Relaxed structures from a DFT study of gaseous RuH(CO)4; name: tetracarbonylhydridoruthenium

They can include metastable forms and fragments. An ion may have rearranged or come apart. Learned potentials proposed many of the starting structures.

The neutral form of RuH(CO)4 (4 C, 1 H, 4 O and 1 Ru atoms, doublet), relaxed in ωB97X-D3(BJ):
10
pbc="F F F"
Ru -0.129 0.293 -0.166
H 0.343 0.613 -1.695
C -1.664 -0.477 -1.089
O -2.509 -0.947 -1.683
C -0.83 0.098 1.674
O -1.227 -0.027 2.73
C 0.974 -1.259 -0.202
O 1.636 -2.183 -0.241
C 1.274 1.583 0.247
O 2.131 2.306 0.426

The cation of RuH(CO)4 (4 C, 1 H, 4 O and 1 Ru atoms, charge +1, singlet), relaxed in ωB97X-D3(BJ):
10
pbc="F F F"
Ru 0.023 -0.187 0.248
H -0.09 0.738 -0.969
C -1.498 -1.194 -0.539
O -2.356 -1.721 -1.034
C -1.262 1.042 1.136
O -1.989 1.77 1.581
C 1.287 -1.261 -0.847
O 1.991 -1.824 -1.513
C 1.527 0.974 0.831
O 2.367 1.664 1.107

The anion of RuH(CO)4 (4 C, 1 H, 4 O and 1 Ru atoms, charge -1, singlet), relaxed in ωB97X-D3(BJ):
10
pbc="F F F"
Ru 0.047 0.017 -0.125
H 0.604 0.238 -1.667
C -1.652 0.043 -0.992
O -2.662 0.066 -1.553
C -0.599 -0.239 1.663
O -0.987 -0.391 2.736
C 1.096 -1.572 -0.229
O 1.741 -2.525 -0.331
C 0.933 1.678 0.177
O 1.478 2.686 0.322
